Relaxed point defects in AgZn2GaSe4 (I-42m)

Each is one defect in a periodic cell, named by the atoms that it adds and removes. Nearby atoms may have rearranged, and its site needn't be the most stable one. Unless it was free, the lattice is the bulk crystal's, which may come from another functional.

One Se vacancy (Ag6Ga6Se23Zn12, charge +2), relaxed in r2SCAN:
47
Lattice="2.9116 -8.7349 -5.6044 2.9116 8.7349 -5.6044 8.7349 -2.9116 5.6044" pbc="T T T"
Zn 5.897 -2.961 -8.41
Se 4.528 -1.293 -7.15
Se 7.198 -4.502 -7.06
Se 10.3 -1.452 -7.034
Se 4.37 4.461 -7.037
Ga 5.792 -5.857 -5.652
Ag 8.712 -2.987 -5.616
Ag 2.985 -2.853 -5.636
Ga 5.458 -0.355 -5.228
Se 4.529 -4.41 -4.175
Se 10.325 -4.418 -4.161
Se 13.033 -1.353 -4.192
Se 10.27 1.305 -4.18
Se 7.128 4.428 -4.172
Se 4.471 7.2 -4.186
Se 7.206 -7.095 -4.131
Se 7.228 -1.413 -4.133
Se 4.39 1.385 -4.105
Zn 6.292 -9.061 -3.206
Zn 2.585 -5.351 -3.217
Zn 8.835 -5.79 -2.794
Zn 11.604 -2.825 -2.801
Zn 2.827 -0.021 -2.758
Zn 8.717 0.037 -2.761
Zn 5.865 2.872 -2.753
Zn 11.593 2.924 -2.833
Zn 8.751 5.763 -2.829
Zn 5.849 -2.913 -2.717
Se 7.413 -4.288 -1.473
Se 10.101 4.265 -1.454
Se 10.14 -7.346 -1.442
Se 4.273 -1.539 -1.447
Se 10.073 -1.529 -1.444
Se 1.49 1.54 -1.449
Se 7.358 1.52 -1.398
Ga 8.747 -8.732 -0.064
Ga 2.899 -2.925 -0.05
Ga 8.731 -2.906 0.011
Ag 11.582 -0.02 0.01
Ga 8.751 2.913 0.008
Ag 11.63 5.804 -0.024
Ag 5.771 0.002 0.058
Ag 6.088 -5.563 0.287
Se 10.102 -4.304 1.428
Se 7.354 -1.551 1.451
Se 10.121 1.564 1.465
Zn 8.726 0.013 2.775

One Se vacancy (Ag6Ga6Se23Zn12, charge -2), loosely relaxed in r2SCAN:
47
Lattice="2.9116 -8.7349 -5.6044 2.9116 8.7349 -5.6044 8.7349 -2.9116 5.6044" pbc="T T T"
Zn 5.812 -2.77 -8.39
Se 10.187 -1.202 -7.189
Se 4.568 4.329 -7.154
Se 7.255 -4.342 -7.092
Se 4.648 -1.171 -6.969
Ag 7.879 2.062 -6.219
Ga 5.904 -5.71 -5.656
Ag 2.985 -2.75 -5.7
Ag 14.505 -2.93 -5.555
Ag 8.804 -2.765 -5.606
Ga 11.619 -0.015 -5.623
Ag 2.997 2.941 -5.593
Ga 5.764 5.757 -5.603
Ga 6.194 0.33 -5.435
Se 7.285 -7.115 -4.262
Se 10.142 1.373 -4.273
Se 7.238 4.31 -4.309
Se 4.478 -4.388 -4.237
Se 10.31 -4.393 -4.13
Se 13.039 -1.297 -4.106
Se 4.515 7.242 -4.132
Se 7.2 -1.474 -3.974
Se 4.368 1.342 -4.017
Zn 5.425 -8.097 -2.865
Zn 3.535 -6.266 -2.859
Zn 8.723 -5.753 -2.781
Zn 8.782 -0.074 -2.777
Zn 11.628 2.758 -2.831
Zn 5.796 2.917 -2.836
Zn 8.605 5.812 -2.83
Zn 5.861 -3.03 -2.701
Zn 11.752 -2.906 -2.734
Zn 2.856 -0.009 -2.717
Se 10.093 4.268 -1.487
Se 10.118 -7.321 -1.432
Se 4.248 -1.599 -1.422
Se 10.121 -1.596 -1.361
Se 1.519 1.597 -1.385
Se 7.393 1.557 -1.447
Se 7.253 -4.475 -1.266
Ag 5.857 -0.06 -0.052
Ga 8.69 -2.991 0.026
Ga 8.736 2.935 0.015
Se 10.08 -4.322 1.497
Se 7.366 -1.566 1.482
Se 10.131 1.585 1.466
Zn 8.737 0.035 2.819

One Se vacancy (Ag6Ga6Se23Zn12, charge +1, atomic moments summing to 0.7 μB), relaxed in r2SCAN:
47
Lattice="2.9116 -8.7349 -5.6044 2.9116 8.7349 -5.6044 8.7349 -2.9116 5.6044" pbc="T T T"
Zn 5.833 -2.979 -8.437
Se 4.726 -1.116 -7.336
Se 7.178 -4.492 -7.082
Se 10.341 -1.408 -7.052
Se 4.402 4.45 -7.045
Ag 8.691 -2.928 -5.685
Ag 3.165 -2.61 -5.686
Ga 5.783 -5.825 -5.649
Ag 14.514 -2.959 -5.562
Ga 5.025 -0.792 -4.909
Se 4.522 -4.387 -4.175
Se 10.279 -4.421 -4.222
Se 7.258 -1.399 -4.16
Se 12.997 -1.333 -4.204
Se 10.28 1.298 -4.153
Se 4.495 7.161 -4.208
Se 7.19 -7.068 -4.11
Se 4.38 1.403 -4.115
Se 7.131 4.434 -4.144
Zn 6.311 -9.085 -3.256
Zn 2.622 -5.403 -3.202
Zn 8.853 -5.777 -2.78
Zn 11.599 -2.907 -2.824
Zn 8.69 -0.009 -2.769
Zn 2.836 0.077 -2.753
Zn 5.822 2.835 -2.778
Zn 11.608 2.915 -2.825
Zn 8.768 5.757 -2.816
Zn 5.939 -2.88 -2.741
Se 10.085 -1.567 -1.465
Se 4.281 -1.537 -1.475
Se 10.215 -7.257 -1.395
Se 7.406 -4.31 -1.434
Se 1.45 1.541 -1.389
Se 7.336 1.499 -1.408
Se 10.102 4.245 -1.438
Ga 8.777 -8.671 -0.075
Ga 2.942 -2.925 -0.067
Ga 8.736 -2.9 0.019
Ag 11.61 -0.059 -0.039
Ga 8.726 2.882 -0.001
Ag 5.72 -0.002 0.083
Ag 6.085 -5.571 0.339
Se 10.112 1.515 1.418
Se 10.097 -4.277 1.457
Se 7.353 -1.538 1.46
Zn 8.727 0.027 2.801

One Se vacancy (Ag6Ga6Se23Zn12, charge -1, atomic moments summing to 0.6 μB), relaxed in r2SCAN:
47
Lattice="2.9116 -8.7349 -5.6044 2.9116 8.7349 -5.6044 8.7349 -2.9116 5.6044" pbc="T T T"
Ag 5.814 -0.008 -11.136
Zn 5.82 -2.819 -8.368
Se 7.235 -4.393 -7.058
Se 10.27 -1.317 -7.11
Se 4.496 4.427 -7.098
Se 4.588 -1.229 -6.977
Ag 7.826 1.993 -6.412
Ga 5.872 -5.777 -5.627
Ag 2.967 -2.825 -5.647
Ag 8.772 -2.837 -5.571
Ga 11.656 0.001 -5.588
Ga 6.08 0.259 -5.567
Ag 2.95 2.931 -5.591
Ga 5.813 5.819 -5.581
Se 10.134 1.406 -4.324
Se 7.249 4.3 -4.344
Se 7.26 -7.148 -4.203
Se 4.49 -4.416 -4.189
Se 10.312 -4.412 -4.121
Se 7.2 -1.394 -4.058
Se 13.071 -1.299 -4.07
Se 4.42 1.374 -4.077
Se 4.529 7.253 -4.074
Zn 11.574 2.844 -2.871
Zn 8.674 5.754 -2.881
Zn 8.725 -5.756 -2.769
Zn 2.888 0.005 -2.763
Zn 8.779 -0.019 -2.809
Zn 5.823 2.944 -2.831
Zn 5.765 -8.432 -2.694
Zn 3.2 -5.903 -2.686
Zn 5.888 -2.973 -2.736
Zn 11.721 -2.898 -2.744
Se 7.392 1.569 -1.451
Se 10.11 4.289 -1.451
Se 10.123 -7.342 -1.435
Se 4.271 -1.565 -1.442
Se 10.106 -1.561 -1.409
Se 1.531 1.568 -1.409
Se 7.261 -4.427 -1.304
Ga 8.698 -2.96 -0.009
Ag 5.853 -0.019 -0.044
Ga 8.74 2.928 0.018
Se 10.085 -4.296 1.468
Se 7.365 -1.558 1.458
Se 10.13 1.579 1.473
Zn 8.74 0.015 2.805

One Zn vacancy (Ag6Ga6Se24Zn11, charge -2), relaxed in r2SCAN:
47
Lattice="2.9116 -8.7349 -5.6044 2.9116 8.7349 -5.6044 8.7349 -2.9116 5.6044" pbc="T T T"
Zn 5.819 -2.872 -8.412
Zn 8.685 0.054 -8.321
Se 7.079 1.389 -7.151
Se 4.55 4.439 -7.158
Se 7.203 -4.455 -7.088
Se 10.275 -1.364 -7.063
Se 4.431 -1.388 -7.03
Ga 5.903 0.006 -5.658
Ag 8.658 2.823 -5.695
Ag 2.998 2.988 -5.69
Ga 5.728 5.825 -5.66
Ga 5.809 -5.746 -5.563
Ag 8.736 -2.915 -5.61
Ag 2.985 -2.994 -5.525
Ag 14.473 -2.815 -5.538
Ga 11.669 -0.08 -5.539
Se 7.195 -7.2 -4.163
Se 4.472 1.354 -4.191
Se 10.268 1.39 -4.174
Se 7.176 4.471 -4.204
Se 4.449 7.227 -4.159
Se 4.439 -4.56 -4.063
Se 10.275 -4.475 -4.139
Se 7.201 -1.376 -4.136
Se 13.037 -1.268 -4.04
Zn 5.78 -2.96 -2.88
Zn 11.7 -2.879 -2.868
Zn 8.719 -5.858 -2.783
Zn 2.928 0.005 -2.815
Zn 8.775 -0.007 -2.816
Zn 5.831 2.911 -2.848
Zn 8.699 5.818 -2.816
Zn 11.674 2.863 -2.718
Se 4.287 -1.543 -1.456
Se 7.379 1.545 -1.464
Se 10.093 -7.385 -1.413
Se 7.361 -4.285 -1.441
Se 10.12 -1.551 -1.434
Se 1.565 1.55 -1.435
Se 10.095 4.301 -1.442
Ga 8.746 -2.928 -0.001
Ag 5.824 -0.004 -0.01
Ga 8.737 2.916 0.002
Se 10.111 1.53 1.44
Se 10.101 -4.29 1.454
Se 7.374 -1.551 1.455
Zn 8.736 0.003 2.838

One Ga vacancy (Ag6Ga5Se24Zn12, charge -3), relaxed in r2SCAN:
47
Lattice="2.9116 -8.7349 -5.6044 2.9116 8.7349 -5.6044 8.7349 -2.9116 5.6044" pbc="T T T"
Ag 5.798 -0.018 -11.146
Zn 5.682 -2.837 -8.355
Se 7.175 -4.399 -7.055
Se 10.261 -1.342 -7.083
Se 4.472 4.421 -7.06
Se 4.567 -1.256 -7.006
Se 7.081 1.259 -7.026
Ag 8.631 2.806 -5.713
Ga 5.82 -5.752 -5.605
Ga 11.634 -0.014 -5.594
Ga 5.823 5.818 -5.605
Ag 8.651 -2.797 -5.507
Ag 3.025 2.827 -5.48
Se 7.214 -7.172 -4.207
Se 4.472 -4.385 -4.163
Se 10.261 -4.446 -4.202
Se 7.102 -1.259 -4.186
Se 4.551 1.247 -4.184
Se 12.995 -1.343 -4.13
Se 10.253 1.347 -4.147
Se 7.171 4.42 -4.149
Se 4.473 7.169 -4.141
Zn 5.743 -8.589 -2.777
Zn 3.076 -5.874 -2.77
Zn 8.735 -5.805 -2.822
Zn 5.986 -2.846 -2.848
Zn 8.7 -0.18 -2.833
Zn 2.98 0.143 -2.82
Zn 5.652 2.845 -2.846
Zn 11.658 2.871 -2.806
Zn 8.691 5.817 -2.813
Zn 11.719 -3.048 -2.74
Se 4.268 -1.576 -1.464
Se 7.382 1.546 -1.502
Se 10.096 -7.358 -1.445
Se 7.378 -4.319 -1.396
Se 10.16 -1.574 -1.413
Se 1.509 1.567 -1.399
Se 10.094 4.27 -1.45
Ag 11.716 -5.722 -0.141
Ag 5.838 -0.012 -0.073
Ga 8.787 -2.941 0.009
Ga 8.696 2.876 -0.018
Se 7.37 -1.561 1.441
Se 10.097 1.52 1.412
Se 10.131 -4.283 1.495
Zn 8.733 0.009 2.799

One Ga vacancy (Ag6Ga5Se24Zn12, charge -2, atomic moments summing to 0.7 μB), relaxed in r2SCAN:
47
Lattice="2.9116 -8.7349 -5.6044 2.9116 8.7349 -5.6044 8.7349 -2.9116 5.6044" pbc="T T T"
Ag 5.81 -0.005 -11.153
Zn 5.69 -2.827 -8.372
Se 7.173 -4.404 -7.069
Se 10.255 -1.338 -7.079
Se 4.472 4.412 -7.056
Se 4.57 -1.248 -7.012
Se 7.075 1.259 -7.033
Ag 2.991 -2.813 -5.734
Ag 8.643 2.798 -5.717
Ga 5.828 -5.767 -5.609
Ga 11.642 -0.011 -5.603
Ga 5.812 5.809 -5.594
Ag 8.631 -2.783 -5.542
Ag 3.03 2.809 -5.507
Se 7.211 -7.176 -4.2
Se 4.465 -4.4 -4.173
Se 10.248 -4.429 -4.205
Se 4.587 1.216 -4.166
Se 10.262 1.359 -4.156
Se 7.177 4.41 -4.157
Se 12.994 -1.347 -4.139
Se 7.085 -1.241 -4.142
Se 4.471 7.172 -4.142
Zn 5.744 -8.597 -2.781
Zn 3.05 -5.88 -2.784
Zn 8.732 -5.806 -2.822
Zn 11.72 -3.039 -2.758
Zn 5.909 -2.853 -2.824
Zn 8.72 -0.112 -2.812
Zn 2.979 0.098 -2.805
Zn 5.705 2.853 -2.83
Zn 11.659 2.877 -2.803
Zn 8.686 5.811 -2.81
Se 7.385 1.547 -1.477
Se 10.103 4.28 -1.451
Se 10.103 -7.35 -1.45
Se 7.358 -4.307 -1.418
Se 4.26 -1.571 -1.442
Se 10.15 -1.584 -1.416
Se 1.525 1.56 -1.419
Ag 5.84 -0.014 -0.05
Ga 8.764 -2.946 0.016
Ga 8.718 2.898 -0.017
Se 7.364 -1.565 1.449
Se 10.109 1.512 1.412
Se 10.132 -4.289 1.484
Zn 8.732 0.005 2.8

One interstitial Se atom (Ag6Ga6Se25Zn12, charge -2), relaxed in r2SCAN:
49
Lattice="2.9116 -8.7349 -5.6044 2.9116 8.7349 -5.6044 8.7349 -2.9116 5.6044" pbc="T T T"
Zn 5.836 2.899 -8.358
Zn 6.235 -2.642 -8.174
Se 10.377 -1.419 -7.068
Se 4.487 4.525 -7.095
Se 4.525 -1.313 -7.02
Se 7.224 1.372 -6.996
Se 7.317 -4.434 -6.863
Ga 5.817 -5.821 -5.575
Ag 2.966 -2.87 -5.632
Ag 8.962 -2.899 -5.491
Ga 5.824 0.029 -5.539
Ag 8.747 2.964 -5.518
Se 4.195 1.315 -4.327
Se 6.894 4.377 -4.272
Se 7.241 -7.183 -4.196
Se 7.18 -1.436 -4.187
Se 10.272 1.283 -4.165
Se 4.587 7.431 -4.162
Se 4.424 -4.469 -4.148
Se 10.431 -4.518 -4.085
Se 13.023 -1.381 -4.089
Zn 5.4 2.874 -2.973
Zn 8.834 -5.867 -2.842
Zn 5.825 -2.95 -2.8
Zn 2.793 -0.046 -2.842
Zn 8.595 -0.013 -2.757
Zn 11.583 2.871 -2.819
Zn 8.564 5.269 -2.753
Zn 5.984 -8.67 -2.72
Zn 11.604 -2.889 -2.715
Se 7.392 1.947 -2.099
Se 7.36 -4.382 -1.53
Se 4.307 -1.47 -1.519
Se 1.516 1.571 -1.456
Se 10.147 -7.371 -1.391
Se 9.973 -1.597 -1.413
Se 10.101 4.081 -1.284
Ag 5.706 0.539 -0.639
Ag 11.496 0.137 -0.173
Ag 11.566 5.828 -0.052
Ga 8.784 -8.759 0.013
Ga 2.917 -2.763 -0.038
Ga 8.548 -3.002 0.076
Ga 8.911 2.604 0.257
Se 7.997 0.489 0.652
Se 10.059 -4.364 1.418
Se 7.034 -2.082 1.571
Se 10.737 1.789 1.722
Zn 9.013 0.289 2.771

One interstitial Se atom (Ag6Ga6Se25Zn12, charge -1, atomic moments summing to 0.7 μB), loosely relaxed in r2SCAN:
49
Lattice="2.9116 -8.7349 -5.6044 2.9116 8.7349 -5.6044 8.7349 -2.9116 5.6044" pbc="T T T"
Zn 5.849 2.893 -8.369
Zn 6.169 -2.743 -8.131
Se 4.506 4.503 -7.063
Se 10.339 -1.384 -7.048
Se 4.514 -1.325 -7.014
Se 7.223 1.378 -6.984
Se 7.339 -4.487 -6.874
Ag 2.951 -2.922 -5.667
Ga 5.789 -5.842 -5.602
Ag 8.964 -2.938 -5.522
Ga 5.825 0.018 -5.547
Ag 8.763 2.942 -5.519
Se 4.201 1.31 -4.337
Se 7.196 -7.18 -4.175
Se 4.426 -4.478 -4.164
Se 7.172 -1.486 -4.229
Se 10.311 1.299 -4.165
Se 7.029 4.429 -4.204
Se 13.044 -1.379 -4.104
Se 4.54 7.318 -4.125
Se 10.413 -4.44 -3.999
Zn 5.431 2.889 -3.021
Zn 8.648 -0.097 -2.879
Zn 8.799 -5.859 -2.824
Zn 5.831 -2.973 -2.818
Zn 2.8 -0.052 -2.846
Zn 11.604 2.867 -2.779
Zn 5.906 -8.681 -2.743
Zn 11.648 -2.827 -2.669
Zn 8.612 5.508 -2.676
Se 7.399 1.838 -2.199
Se 10.142 -7.411 -1.458
Se 7.37 -4.342 -1.479
Se 4.292 -1.517 -1.531
Se 1.508 1.536 -1.474
Se 10.013 -1.538 -1.392
Se 10.098 4.124 -1.286
Ag 5.586 0.515 -0.647
Ag 11.51 0.198 -0.111
Ga 8.799 -8.75 0.011
Ga 2.93 -2.805 -0.007
Ag 11.622 5.81 -0.019
Ga 8.646 -2.974 0.065
Se 7.93 0.775 0.349
Ga 9.03 2.822 0.439
Se 10.076 -4.393 1.41
Se 7.228 -1.905 1.629
Se 10.58 1.639 1.854
Zn 8.705 -0.015 2.645

One interstitial Zn atom (Ag6Ga6Se24Zn13, charge +2), relaxed in r2SCAN:
49
Lattice="2.9116 -8.7349 -5.6044 2.9116 8.7349 -5.6044 8.7349 -2.9116 5.6044" pbc="T T T"
Zn 5.827 -2.898 -8.437
Zn 8.563 0.022 -8.385
Se 7.207 -4.456 -7.116
Se 4.465 -1.372 -7.082
Se 10.292 -1.347 -7.056
Se 4.475 4.467 -7.064
Se 7.16 1.409 -7.018
Ga 5.789 -5.762 -5.722
Ag 14.55 -2.914 -5.592
Ga 5.798 0.004 -5.612
Ag 2.937 2.931 -5.622
Ag 8.739 2.908 -5.593
Ag 8.645 -2.989 -5.547
Ag 2.981 -2.836 -5.534
Ga 11.643 0.014 -5.464
Se 4.473 -4.474 -4.183
Se 10.313 -4.416 -4.179
Se 7.202 -1.344 -4.185
Se 4.439 1.365 -4.175
Se 7.175 4.436 -4.165
Se 4.458 7.188 -4.179
Se 7.141 -7.122 -4.093
Se 13.042 -1.374 -4.138
Se 10.252 1.39 -4.119
Zn 8.735 -8.741 -3.011
Zn 5.822 -2.871 -2.857
Zn 2.933 -0.028 -2.858
Zn 2.91 -5.803 -2.802
Zn 8.729 -5.634 -2.814
Zn 11.663 -2.892 -2.782
Zn 8.707 0.002 -2.79
Zn 5.827 2.868 -2.826
Zn 11.652 2.899 -2.781
Zn 8.742 5.644 -2.782
Se 10.086 -7.37 -1.461
Se 4.288 -1.542 -1.466
Se 10.121 -1.508 -1.467
Se 7.308 -4.246 -1.442
Se 1.571 1.476 -1.439
Se 7.344 1.528 -1.431
Se 10.127 4.24 -1.399
Ga 8.798 -2.941 -0.112
Ga 2.926 -2.906 -0.015
Ag 5.796 -0.004 -0.004
Ga 8.723 2.879 0.006
Se 10.06 -4.281 1.43
Se 10.118 1.54 1.438
Se 7.416 -1.607 1.512
Zn 8.895 -0.021 2.81

One interstitial Ga atom (Ag6Ga7Se24Zn12, charge +3), loosely relaxed in r2SCAN:
49
Lattice="2.9116 -8.7349 -5.6044 2.9116 8.7349 -5.6044 8.7349 -2.9116 5.6044" pbc="T T T"
Zn 5.809 -2.92 -8.449
Zn 8.466 -0.016 -8.387
Se 7.217 -4.476 -7.15
Se 4.44 -1.399 -7.1
Se 10.305 -1.339 -7.106
Se 4.474 4.457 -7.087
Se 7.135 1.4 -7.015
Ga 5.774 -5.755 -5.778
Ag 14.525 -2.943 -5.591
Ga 5.765 -0.017 -5.634
Ag 2.942 2.927 -5.647
Ag 8.736 2.888 -5.614
Ag 8.62 -3.023 -5.543
Ag 2.994 -2.815 -5.479
Ga 11.626 0.004 -5.425
Se 4.48 -4.507 -4.2
Se 10.322 -4.413 -4.21
Se 7.197 -1.352 -4.223
Se 4.415 1.343 -4.2
Se 7.159 4.398 -4.19
Se 4.438 7.15 -4.204
Se 13.046 -1.386 -4.148
Se 10.229 1.39 -4.12
Se 7.123 -7.132 -4.04
Ga 8.727 -8.748 -3.039
Zn 5.811 -2.859 -2.896
Zn 2.941 -0.041 -2.864
Zn 5.818 2.823 -2.861
Zn 2.905 -5.815 -2.806
Zn 8.723 -5.562 -2.833
Zn 11.662 -2.897 -2.792
Zn 8.683 -0.018 -2.81
Zn 11.645 2.882 -2.785
Zn 8.721 5.537 -2.784
Se 10.053 -7.401 -1.502
Se 7.275 -4.237 -1.452
Se 4.291 -1.553 -1.47
Se 10.114 -1.509 -1.486
Se 1.571 1.432 -1.424
Se 7.318 1.495 -1.438
Se 10.123 4.201 -1.392
Ga 8.808 -2.962 -0.16
Ga 2.925 -2.93 -0.035
Ag 5.759 0.001 0.006
Ga 8.705 2.84 -0.009
Se 10.032 -4.274 1.426
Se 10.117 1.519 1.416
Se 7.4 -1.625 1.565
Zn 8.967 -0.047 2.806

One interstitial Ga atom (Ag6Ga7Se24Zn12, charge +2, atomic moments summing to 0.7 μB), loosely relaxed in r2SCAN:
49
Lattice="2.9116 -8.7349 -5.6044 2.9116 8.7349 -5.6044 8.7349 -2.9116 5.6044" pbc="T T T"
Zn 5.812 -2.912 -8.454
Zn 8.543 0.007 -8.391
Zn 5.815 2.923 -8.402
Se 7.18 -4.462 -7.132
Se 4.458 -1.379 -7.105
Se 4.459 4.447 -7.059
Se 10.263 -1.389 -7.013
Se 7.153 1.399 -7.017
Ga 5.729 -5.734 -5.731
Ga 5.786 -0.013 -5.625
Ag 8.622 -3.018 -5.544
Ag 2.997 -2.824 -5.541
Ga 11.632 0.002 -5.445
Se 4.437 -4.457 -4.174
Se 10.3 -4.449 -4.198
Se 7.185 -1.361 -4.192
Se 4.424 1.347 -4.191
Se 7.16 4.414 -4.172
Se 4.446 7.175 -4.192
Se 7.069 -7.096 -4.142
Se 13.047 -1.386 -4.143
Se 10.24 1.388 -4.114
Ga 8.714 -8.758 -3.055
Zn 5.819 -2.884 -2.851
Zn 2.93 -0.036 -2.853
Zn 8.714 -5.672 -2.842
Zn 11.658 -2.919 -2.82
Zn 8.706 -0.028 -2.806
Zn 5.798 2.853 -2.838
Zn 11.651 2.889 -2.778
Zn 8.737 5.622 -2.803
Se 7.323 -4.273 -1.461
Se 4.277 -1.561 -1.465
Se 10.125 -1.548 -1.494
Se 1.548 1.473 -1.456
Se 7.337 1.512 -1.461
Se 10.095 -7.374 -1.424
Se 10.115 4.227 -1.408
Ga 8.835 -2.997 -0.117
Ag 5.777 0 -0.054
Ag 5.829 -5.829 -0.003
Ga 2.915 -2.926 -0.018
Ag 11.648 -0.006 -0.034
Ga 8.71 2.856 -0.015
Ag 11.625 5.807 -0.003
Se 10.085 -4.319 1.435
Se 10.104 1.524 1.42
Se 7.443 -1.668 1.455
Zn 8.881 -0.05 2.776

Se in place of one Ag atom (Ag5Ga6Se25Zn12, charge +3), relaxed in r2SCAN:
48
Lattice="2.9116 -8.7349 -5.6044 2.9116 8.7349 -5.6044 8.7349 -2.9116 5.6044" pbc="T T T"
Zn 5.718 -2.958 -8.356
Se 7.12 -4.521 -7.084
Se 4.453 -1.358 -7.059
Se 10.216 -1.386 -7.083
Se 4.453 4.412 -7.059
Se 7.168 1.362 -7.024
Ag 8.655 -2.943 -5.664
Ag 2.918 -2.884 -5.613
Ga 5.805 -0.014 -5.567
Ag 2.92 2.872 -5.615
Ag 8.733 2.903 -5.596
Ga 5.857 -5.769 -5.458
Se 10.222 -4.438 -4.18
Se 7.201 -1.379 -4.167
Se 12.962 -1.34 -4.208
Se 4.481 7.132 -4.176
Se 7.232 -7.201 -4.148
Se 4.441 -4.404 -4.132
Se 10.307 1.345 -4.142
Se 4.433 1.362 -4.132
Se 7.169 4.468 -4.132
Zn 5.828 -8.646 -2.776
Zn 2.99 -5.802 -2.775
Zn 8.715 -5.787 -2.774
Zn 11.587 -2.997 -2.769
Zn 5.874 -2.905 -2.787
Zn 2.969 -0.092 -2.829
Zn 8.747 -0.046 -2.82
Zn 5.81 2.886 -2.8
Se 10.128 -1.543 -1.467
Se 7.451 1.599 -1.502
Se 10.104 -7.324 -1.444
Se 7.361 -4.282 -1.412
Se 4.344 -1.525 -1.431
Se 1.535 1.551 -1.397
Se 10.109 4.269 -1.422
Ga 8.654 -8.675 -0.128
Ga 2.986 -2.963 -0.103
Se 11.633 -11.638 -0.006
Ga 8.76 -2.908 -0.024
Ag 5.898 0.073 -0.045
Ga 8.684 2.857 0.123
Se 10.117 -4.263 1.444
Se 7.376 -1.538 1.414
Se 10.106 1.476 1.461
Zn 8.846 -5.863 2.732
Zn 5.79 -2.815 2.725
Zn 8.619 0.03 2.777

Se in place of one Ag atom (Ag5Ga6Se25Zn12, charge +1), loosely relaxed in r2SCAN:
48
Lattice="2.9116 -8.7349 -5.6044 2.9116 8.7349 -5.6044 8.7349 -2.9116 5.6044" pbc="T T T"
Zn 5.738 -2.958 -8.439
Se 7.205 -4.427 -7.105
Se 4.449 -1.366 -7.1
Se 10.295 -1.377 -7.107
Se 4.426 4.437 -7.073
Se 7.162 1.363 -7.047
Ga 5.906 -5.723 -5.552
Ag 8.752 -2.884 -5.642
Ga 5.795 -0.011 -5.609
Ag 8.734 2.894 -5.612
Se 3.405 -8.238 -5.184
Se 7.204 -7.179 -4.154
Se 10.251 -4.48 -4.209
Se 4.453 -4.415 -4.164
Se 7.175 -1.389 -4.196
Se 4.4 1.337 -4.159
Se 10.259 1.35 -4.155
Se 7.166 4.41 -4.158
Se 12.943 -1.268 -4.141
Se 4.544 7.125 -4.136
Zn 2.933 -0.139 -2.863
Zn 5.84 -8.684 -2.773
Zn 2.95 -5.784 -2.788
Zn 8.735 -5.799 -2.811
Zn 11.589 -2.981 -2.828
Zn 5.847 -2.908 -2.806
Zn 8.698 -0.028 -2.835
Zn 5.808 2.853 -2.81
Zn 11.56 2.921 -2.759
Zn 8.75 5.708 -2.778
Se 7.359 -4.289 -1.451
Se 10.094 -1.561 -1.486
Se 7.318 1.472 -1.461
Se 10.104 -7.334 -1.448
Se 4.296 -1.567 -1.436
Se 1.624 1.62 -1.448
Se 10.093 4.256 -1.371
Ga 8.67 -8.686 -0.083
Ga 2.94 -2.993 -0.067
Ga 8.692 2.864 -0.057
Ag 11.65 -5.779 -0.011
Ga 8.74 -2.923 -0.017
Ag 5.812 -0.036 0.049
Ag 11.625 -0.024 -0.029
Se 10.053 1.484 1.428
Se 10.054 -4.318 1.454
Se 7.344 -1.612 1.455
Zn 8.606 0.01 2.742

Se in place of one Ag atom (Ag5Ga6Se25Zn12, charge +2, atomic moments summing to 0.7 μB), loosely relaxed in r2SCAN:
48
Lattice="2.9116 -8.7349 -5.6044 2.9116 8.7349 -5.6044 8.7349 -2.9116 5.6044" pbc="T T T"
Zn 5.781 -2.964 -8.412
Zn 8.698 -0.029 -8.446
Se 7.179 -4.495 -7.087
Se 4.472 -1.376 -7.086
Se 10.259 -1.398 -7.117
Se 7.183 1.331 -7.063
Se 4.466 4.406 -7.043
Ag 8.697 -2.907 -5.659
Se 2.917 -8.341 -5.576
Ag 2.92 -2.862 -5.614
Ga 5.8 -0.008 -5.591
Ga 5.9 -5.726 -5.475
Se 10.241 -4.459 -4.213
Se 7.194 -1.373 -4.179
Se 12.969 -1.238 -4.2
Se 4.474 7.08 -4.185
Se 7.196 -7.194 -4.122
Se 4.467 -4.375 -4.134
Se 4.415 1.343 -4.134
Se 10.284 1.352 -4.139
Se 7.204 4.393 -4.145
Zn 8.717 -5.773 -2.794
Zn 11.587 -3.034 -2.777
Zn 5.869 -2.869 -2.766
Zn 2.955 -0.114 -2.816
Zn 8.726 -0.037 -2.818
Zn 5.828 2.853 -2.802
Zn 8.743 5.78 -2.823
Zn 3.027 -5.757 -2.744
Se 10.132 -1.556 -1.483
Se 7.37 1.5 -1.454
Se 10.093 -7.301 -1.448
Se 7.367 -4.268 -1.423
Se 4.307 -1.546 -1.4
Se 1.548 1.668 -1.406
Se 10.09 4.192 -1.434
Ga 8.621 -8.649 -0.141
Ag 5.832 -5.859 -0.032
Ga 2.967 -2.989 -0.023
Ga 8.765 -2.908 -0.011
Ag 5.838 0.004 0.044
Ag 11.642 -0.036 -0.01
Ga 8.696 2.84 0.036
Se 10.092 1.486 1.447
Se 10.098 -4.284 1.467
Se 7.374 -1.58 1.456
Zn 8.607 0.061 2.748
Zn 8.791 -5.867 2.799
